Relaxed point defects in V8C7 (P4332)

Each is one defect in a periodic cell, named by the atoms that it adds and removes. Nearby atoms may have rearranged, and its site needn't be the most stable one. Unless it was free, the lattice is the bulk crystal's, which may come from another functional.

One interstitial C atom (C57V64), relaxed in r2SCAN with the lattice free:
121
Lattice="0.0042 8.2966 -8.2965 -8.2966 8.2966 0.0042 16.5889 -16.5889 16.5889" pbc="T T T"
V -3.265 11.375 -7.264
V -1.011 9.17 -7.223
V -3.087 9.361 -5.224
V -7.278 13.321 -5.234
V -1.199 7.236 -5.139
V -5.154 11.433 -5.146
V -5.239 9.304 -3.283
V 2.949 5.219 -3.157
C 3.122 3.109 -3.106
V -0.875 5.23 -3.138
C 1.037 5.216 -3.147
C -1.04 7.249 -3.121
V -3.133 7.424 -3.065
C -3.147 9.333 -3.077
V -3.158 11.242 -3.09
V -7.23 11.379 -3.085
V -1.07 3.149 -1.207
V 3.141 3.28 -1.099
V -5.129 7.089 -1.068
V -1.077 7.232 -1.07
V 0.869 1.091 -1.015
V 5.356 1.065 -0.989
C 1.039 3.098 -1.035
V 1.012 5.143 -1.014
C -1.049 5.171 -1.042
C -3.122 7.259 -1.049
V -3.071 5.15 -0.876
V -7.209 7.282 0.869
C 3.104 -1.026 1.029
C 1.037 1.036 1.032
C 5.186 1.045 1.018
V 1.204 3.087 0.982
C 3.113 3.073 0.993
V 5.022 3.062 1.007
C -3.081 5.153 1.036
C 1.029 5.18 1.037
V -3.138 7.287 1.006
C 7.292 -1.04 1.059
V 7.295 0.873 1.069
V -5.214 5.226 1.061
V -0.99 5.345 1.055
V 3.084 0.981 1.2
V -3.089 5.139 2.949
C 3.111 -3.099 3.118
V 3.276 -1.077 3.139
C 5.188 -1.067 3.136
C -1.031 1.036 3.1
C 3.082 1.006 3.107
V 5.213 1.066 3.063
V 0.995 1.199 3.084
C -3.107 3.119 3.113
C 1.006 3.11 3.072
V 3.141 3.133 3.141
V 1.016 5.021 3.055
C -1.037 5.186 3.107
V 7.101 -1.058 3.15
V -1.089 3.133 3.272
C 9.336 -3.075 5.146
V 11.246 -3.087 5.135
V 3.047 1.004 5.139
C 7.224 -5.154 5.179
V 7.424 -3.059 5.156
C 3.111 -1.047 5.17
C 7.265 -1.041 5.169
V 5.185 -0.879 5.21
V -1.004 1.008 5.16
C 1.029 1.026 5.168
C 5.175 1.038 5.19
V 5.155 2.955 5.181
V 1.046 3.102 5.191
C 3.122 3.125 5.173
V 1.037 -1.006 5.338
V 7.236 -5.143 7.09
V 11.441 -5.142 7.187
C 3.139 -3.109 7.223
V 3.174 -1.078 7.221
V 7.225 -1.056 7.224
C 5.192 -1.049 7.243
C 7.26 -7.229 7.283
V 9.291 -7.195 7.284
V 13.523 -7.224 7.314
C 5.184 -5.184 7.253
C 9.32 -5.176 7.262
C 7.253 -3.116 7.253
V 9.313 -3.144 7.281
C 1.046 -1.026 7.255
C 3.111 1.038 7.255
V 5.226 -3.133 7.416
V 1.066 -1.036 9.172
C 9.322 -7.258 9.336
C 13.494 -7.247 9.333
V 9.49 -5.184 9.295
C 11.407 -5.194 9.315
V 3.08 -3.076 9.349
C 5.215 -3.145 9.326
C 9.328 -3.104 9.336
V 7.31 -2.944 9.35
C 3.099 -1.044 9.342
V 5.175 -1.026 9.319
C 15.59 -9.33 9.355
V 11.373 -7.322 9.367
V 5.205 -3.161 11.237
C 11.405 -11.4 11.405
V 11.568 -9.374 11.422
C 13.478 -9.363 11.434
C 7.27 -7.258 11.388
C 11.375 -7.287 11.398
V 9.292 -7.093 11.367
C 5.192 -5.179 11.397
C 9.302 -5.18 11.37
C 7.258 -3.109 11.402
V 7.211 -5.162 11.561
V 7.298 -7.286 13.449
C 15.522 -13.45 13.469
C 11.405 -9.332 13.473
C 9.343 -7.265 13.476
V 9.355 -9.282 13.64
C 13.488 -13.47 15.547
C 11.435 -11.407 15.518
C 9.368 -9.293 15.549
C 15.55 -15.523 15.576
